Relaxed structures from a DFT study of the gas-phase oxidative addition Rh(EtCp)(CO) + SiH4 → RhH(EtCp)(SiH3)(CO)

They can include metastable forms and fragments. Learned potentials proposed many of the starting structures.

A free molecule (8 C, 13 H, 1 O, 1 Rh and 1 Si atoms, singlet), relaxed in ωB97X-D3(BJ):
24
pbc="F F F"
Rh 1.056 0.066 0.9
C -1.571 0.948 -1.958
H -2.583 1.308 -2.198
H -1.043 1.75 -1.42
H -1.047 0.771 -2.91
C -1.635 -0.321 -1.113
H -2.144 -1.121 -1.68
H -2.253 -0.149 -0.216
C -0.289 -0.841 -0.686
C -0.044 -1.764 0.392
H -0.807 -2.191 1.042
C 1.35 -2.117 0.383
H 1.836 -2.812 1.066
C 1.98 -1.364 -0.631
H 3.039 -1.382 -0.884
C 0.971 -0.563 -1.281
H 1.144 0.11 -2.12
C 2.065 1.61 1.075
O 2.678 2.567 1.205
H 1.244 -0.084 2.438
Si -0.654 1.195 1.968
H -1.621 0.241 2.585
H -0.225 2.132 3.043
H -1.446 2.012 0.999
